Relaxed structures: P42/mnm GeO2(110) on Imma BaPbO3(100)

3 cells of GeO2(110) on 1 of BaPbO3(100), with [1-10] along [001]; the film is strained by −1.4% and −1.8% in the plane and +0.7% along its normal. The learned potential PET-MAD placed the film on the substrate, for up to three pairs of terminations. DFT then relaxed up to 6 Å on each side of the interface, with the rest of the substrate held and the rest of the film rigid, and the same atoms of each slab alone.

The interface (16 Ba, 36 Ge, 120 O and 16 Pb atoms), relaxed in r2SCAN+rVV10:
188
Lattice="6.1102 0 0 0 8.5071 0 0 0 56" pbc="T T F"
O 1.182 0.002 6.792
O 4.919 4.258 6.785
Ba 6.076 2.015 7.909
Ba 0.033 6.27 7.914
O 3.395 2.021 8.035
Pb 3.245 4.192 7.96
O 2.725 6.283 8.041
Pb 2.863 8.446 7.961
O 1.426 3.952 9.136
O 4.685 8.206 9.148
O 1.671 0.245 9.7
O 4.443 4.495 9.697
O 5.727 2.101 10.894
O 0.389 6.352 10.892
Ba 3.034 2.154 10.973
Pb 0.009 4.229 10.955
Ba 3.076 6.407 10.972
Pb 6.101 8.483 10.953
O 1.528 0.311 12.474
O 1.528 3.943 12.474
O 4.583 4.564 12.474
O 4.583 8.196 12.474
Pb 3.055 0 13.981
Ba 0.027 2.127 13.981
O 3.462 2.127 13.981
Pb 3.055 4.253 13.981
O 2.649 6.38 13.981
Ba 6.083 6.38 13.981
O 1.528 0.311 15.488
O 1.528 3.943 15.488
O 4.583 4.564 15.488
O 4.583 8.196 15.488
Pb 0 0 16.995
Ba 3.028 2.127 16.995
O 5.704 2.127 16.995
Pb 0 4.253 16.995
O 0.406 6.38 16.995
Ba 3.082 6.38 16.995
O 1.528 0.311 18.502
O 1.528 3.943 18.502
O 4.583 4.564 18.502
O 4.583 8.196 18.502
Pb 3.055 0 20.009
Ba 0.027 2.127 20.009
O 3.462 2.127 20.009
Pb 3.055 4.253 20.009
O 2.649 6.38 20.009
Ba 6.083 6.38 20.009
O 1.528 0.311 21.516
O 1.528 3.943 21.516
O 4.583 4.564 21.516
O 4.583 8.196 21.516
Pb 0 0 23.023
Ba 3.028 2.127 23.023
O 5.704 2.127 23.023
Pb 0 4.253 23.023
O 0.406 6.38 23.023
Ba 3.082 6.38 23.023
O 1.528 0.311 24.53
O 1.528 3.943 24.53
O 4.583 4.564 24.53
O 4.583 8.196 24.53
Pb 3.063 0.005 26.028
O 3.41 2.127 25.997
Pb 3.063 4.25 26.028
O 2.672 6.381 26.014
Ba 6.068 6.381 25.978
Ba 0.019 2.127 26.108
O 4.654 4.429 27.458
O 4.654 8.332 27.458
O 1.658 0.322 27.723
O 1.658 3.933 27.723
O 0.405 6.381 28.609
O 5.786 2.128 28.93
Ba 3.064 6.381 28.885
Ba 3.188 2.127 28.983
Pb 0.042 4.311 29.084
Pb 0.042 8.451 29.084
O 4.497 4.717 30.314
O 4.497 8.047 30.314
O 1.55 2.129 31.047
O 1.488 4.901 30.96
O 1.489 7.865 30.96
Ge 4.56 4.94 32.128
O 3.356 6.382 32.11
Ge 4.561 7.824 32.128
Ge 1.522 0.737 32.228
O 5.752 0.766 32.243
Ge 1.522 3.521 32.228
O 5.752 3.491 32.243
Ge 1.478 6.383 32.166
O 5.735 6.382 32.174
O 3.398 0.772 32.257
O 3.397 3.485 32.258
Ge 4.589 2.129 32.531
O 1.517 4.968 33.436
O 1.518 7.798 33.436
O 1.504 2.129 33.514
O 4.561 4.955 34.125
O 4.562 7.81 34.125
O 4.571 2.129 34.275
Ge 4.568 6.383 35.325
O 0.319 0.702 35.388
O 2.706 0.706 35.383
Ge 4.567 0.679 35.43
Ge 1.511 2.129 35.388
O 0.319 3.556 35.388
O 2.706 3.552 35.383
Ge 4.567 3.579 35.43
Ge 1.514 4.966 35.357
O 0.321 6.383 35.366
O 2.705 6.383 35.371
Ge 1.514 7.8 35.357
O 4.57 2.129 36.605
O 4.57 4.965 36.605
O 4.57 7.8 36.605
O 1.516 2.129 37.293
O 1.516 4.965 37.293
O 1.516 7.8 37.293
Ge 1.516 0.711 38.516
O 3.381 0.708 38.515
O 5.761 0.716 38.512
Ge 4.571 2.128 38.515
Ge 1.516 3.547 38.516
O 3.381 3.543 38.515
O 5.761 3.551 38.512
Ge 4.571 4.964 38.515
Ge 1.516 6.383 38.516
O 3.381 6.379 38.515
O 5.761 6.387 38.512
Ge 4.571 7.8 38.515
O 1.515 2.129 39.736
O 1.515 4.965 39.736
O 1.515 7.8 39.736
O 4.572 2.129 40.424
O 4.572 4.965 40.424
O 4.572 7.8 40.424
O 0.326 0.708 41.647
O 2.706 0.716 41.644
Ge 4.571 0.711 41.647
Ge 1.516 2.128 41.646
O 0.326 3.543 41.647
Ge 4.571 3.547 41.647
O 2.706 3.551 41.644
Ge 1.516 4.964 41.646
O 0.326 6.379 41.647
O 2.706 6.387 41.644
Ge 4.571 6.383 41.647
Ge 1.516 7.8 41.646
O 4.57 2.129 42.867
O 4.57 4.965 42.867
O 4.57 7.8 42.867
O 1.516 2.129 43.555
O 1.516 4.965 43.555
O 1.516 7.8 43.555
Ge 1.516 0.711 44.719
Ge 1.516 3.546 44.719
Ge 1.516 6.382 44.719
O 3.367 0.711 44.779
O 5.774 0.711 44.776
Ge 4.57 2.128 44.841
O 3.367 3.546 44.779
O 5.774 3.547 44.776
Ge 4.57 4.964 44.841
O 3.367 6.382 44.779
O 5.774 6.382 44.776
Ge 4.57 7.8 44.841
O 1.515 2.129 45.967
O 1.515 4.964 45.967
O 1.515 7.8 45.967
O 4.572 2.128 46.717
O 4.572 4.964 46.717
O 4.572 7.799 46.717
Ge 1.516 2.128 47.758
Ge 1.516 4.964 47.758
Ge 1.516 7.8 47.758
O 0.38 0.712 48.067
O 2.652 0.712 48.063
Ge 4.571 0.711 48.092
O 0.38 3.547 48.067
O 2.652 3.547 48.063
Ge 4.571 3.547 48.092
O 0.38 6.383 48.067
O 2.652 6.383 48.063
Ge 4.571 6.383 48.092
O 4.569 2.129 49.177
O 4.569 4.965 49.177
O 4.569 7.801 49.177

The slab of Imma BaPbO3(100) alone (16 Ba, 48 O and 16 Pb atoms), relaxed in r2SCAN+rVV10:
80
Lattice="6.1102 0 0 0 8.5071 0 0 0 38.4" pbc="T T F"
O 1.182 0.002 7.49
O 4.919 4.258 7.483
Ba 6.076 2.015 8.606
Ba 0.033 6.27 8.611
O 3.395 2.021 8.733
Pb 3.245 4.192 8.657
O 2.725 6.283 8.739
Pb 2.863 8.446 8.659
O 1.426 3.952 9.833
O 4.685 8.206 9.845
O 1.671 0.245 10.397
O 4.443 4.495 10.395
O 5.727 2.101 11.591
O 0.389 6.352 11.589
Pb 6.101 8.483 11.65
Ba 3.034 2.154 11.67
Pb 0.009 4.229 11.652
Ba 3.076 6.407 11.669
O 1.528 0.311 13.171
O 1.528 3.943 13.171
O 4.583 4.564 13.171
O 4.583 8.196 13.171
Pb 3.055 0 14.678
Ba 0.027 2.127 14.678
O 3.462 2.127 14.678
Pb 3.055 4.253 14.678
O 2.649 6.38 14.678
Ba 6.083 6.38 14.678
O 1.528 0.311 16.185
O 1.528 3.943 16.185
O 4.583 4.564 16.185
O 4.583 8.196 16.185
Pb 0 0 17.692
Ba 3.028 2.127 17.692
O 5.704 2.127 17.692
Pb 0 4.253 17.692
O 0.406 6.38 17.692
Ba 3.082 6.38 17.692
O 1.528 0.311 19.2
O 1.528 3.943 19.2
O 4.583 4.564 19.2
O 4.583 8.196 19.2
Pb 3.055 0 20.706
Ba 0.027 2.127 20.706
O 3.462 2.127 20.706
Pb 3.055 4.253 20.706
O 2.649 6.38 20.706
Ba 6.083 6.38 20.706
O 1.528 0.311 22.213
O 1.528 3.943 22.213
O 4.583 4.564 22.213
O 4.583 8.196 22.213
Pb 0 0 23.721
Ba 3.028 2.127 23.721
O 5.704 2.127 23.721
Pb 0 4.253 23.721
O 0.406 6.38 23.721
Ba 3.082 6.38 23.721
O 1.528 0.311 25.228
O 1.528 3.943 25.228
O 4.583 4.564 25.228
O 4.583 8.196 25.228
Pb 3.044 0.027 26.747
Ba 0.019 2.101 26.732
Pb 3.066 4.281 26.747
Ba 6.092 6.355 26.732
O 3.429 2.156 26.78
O 2.682 6.409 26.779
O 1.387 4.033 27.992
O 4.723 8.285 27.992
O 1.631 0.279 28.525
O 4.479 4.534 28.527
O 5.799 2.221 29.632
O 0.311 6.476 29.634
Pb 5.915 0.057 29.737
Pb 0.194 4.311 29.737
Ba 3.09 2.227 29.774
Ba 3.019 6.482 29.775
O 4.24 0.008 30.898
O 1.868 4.26 30.899

The strained slab of P42/mnm GeO2(110) alone (36 Ge and 72 O atoms), relaxed in r2SCAN+rVV10:
108
Lattice="6.1102 0 0 0 8.5071 0 0 0 32" pbc="T T F"
O 1.526 2.13 6.895
O 1.527 4.966 6.895
O 1.528 7.802 6.895
Ge 1.526 0.713 7.971
O 3.441 0.712 8.032
O 5.722 0.713 8.03
Ge 1.526 3.548 7.971
O 3.44 3.548 8.031
O 5.723 3.548 8.031
Ge 1.527 6.384 7.971
O 3.441 6.384 8.031
O 5.723 6.383 8.03
Ge 4.581 2.13 8.319
Ge 4.582 4.966 8.319
Ge 4.582 7.801 8.319
O 1.524 2.13 9.36
O 1.525 4.966 9.36
O 1.529 7.801 9.36
O 4.582 2.13 10.112
O 4.583 4.966 10.112
O 4.582 7.802 10.112
Ge 1.527 2.13 11.226
Ge 1.527 4.966 11.226
Ge 1.527 7.802 11.226
O 0.323 0.713 11.305
O 2.731 0.712 11.304
O 0.323 3.548 11.304
O 2.731 3.548 11.304
O 0.323 6.384 11.306
O 2.731 6.384 11.304
Ge 4.582 0.712 11.358
Ge 4.582 3.548 11.358
Ge 4.582 6.384 11.358
O 4.582 2.13 12.525
O 4.582 4.966 12.525
O 4.582 7.802 12.525
O 1.528 2.13 13.213
O 1.528 4.966 13.213
O 1.528 7.802 13.213
Ge 1.527 0.713 14.436
O 3.393 0.709 14.435
O 5.772 0.717 14.432
Ge 4.582 2.13 14.435
Ge 1.527 3.548 14.436
O 3.393 3.545 14.435
O 5.772 3.553 14.432
Ge 4.582 4.965 14.435
Ge 1.527 6.384 14.436
O 3.393 6.38 14.435
O 5.772 6.388 14.432
Ge 4.582 7.801 14.435
O 1.527 2.13 15.656
O 1.527 4.966 15.656
O 1.527 7.802 15.656
O 4.583 2.13 16.344
O 4.583 4.966 16.344
O 4.583 7.802 16.344
O 0.338 0.709 17.567
O 2.717 0.717 17.564
Ge 4.582 0.713 17.567
Ge 1.527 2.13 17.566
O 0.338 3.545 17.567
Ge 4.582 3.548 17.567
O 2.717 3.553 17.564
Ge 1.527 4.965 17.566
O 0.338 6.38 17.567
O 2.717 6.388 17.564
Ge 4.582 6.384 17.567
Ge 1.527 7.801 17.566
O 4.582 2.13 18.788
O 4.582 4.966 18.788
O 4.582 7.802 18.788
O 1.528 2.13 19.475
O 1.528 4.966 19.475
O 1.528 7.802 19.475
Ge 1.527 0.712 20.639
Ge 1.527 3.548 20.639
Ge 1.527 6.383 20.639
O 3.379 0.712 20.699
O 5.785 0.712 20.697
O 3.379 3.548 20.699
O 5.785 3.548 20.697
O 3.379 6.383 20.699
O 5.785 6.384 20.697
Ge 4.582 2.13 20.761
Ge 4.582 4.965 20.761
Ge 4.582 7.801 20.761
O 1.526 2.13 21.887
O 1.526 4.966 21.887
O 1.526 7.801 21.887
O 4.584 2.129 22.637
O 4.584 4.965 22.637
O 4.584 7.801 22.637
Ge 1.528 2.13 23.678
Ge 1.528 4.965 23.678
Ge 1.528 7.801 23.678
O 0.392 0.713 23.987
O 2.664 0.713 23.983
Ge 4.583 0.713 24.012
O 0.392 3.549 23.987
O 2.664 3.549 23.983
Ge 4.583 3.548 24.012
O 0.392 6.384 23.987
O 2.664 6.385 23.983
Ge 4.583 6.384 24.012
O 4.581 2.131 25.097
O 4.581 4.966 25.097
O 4.581 7.802 25.097
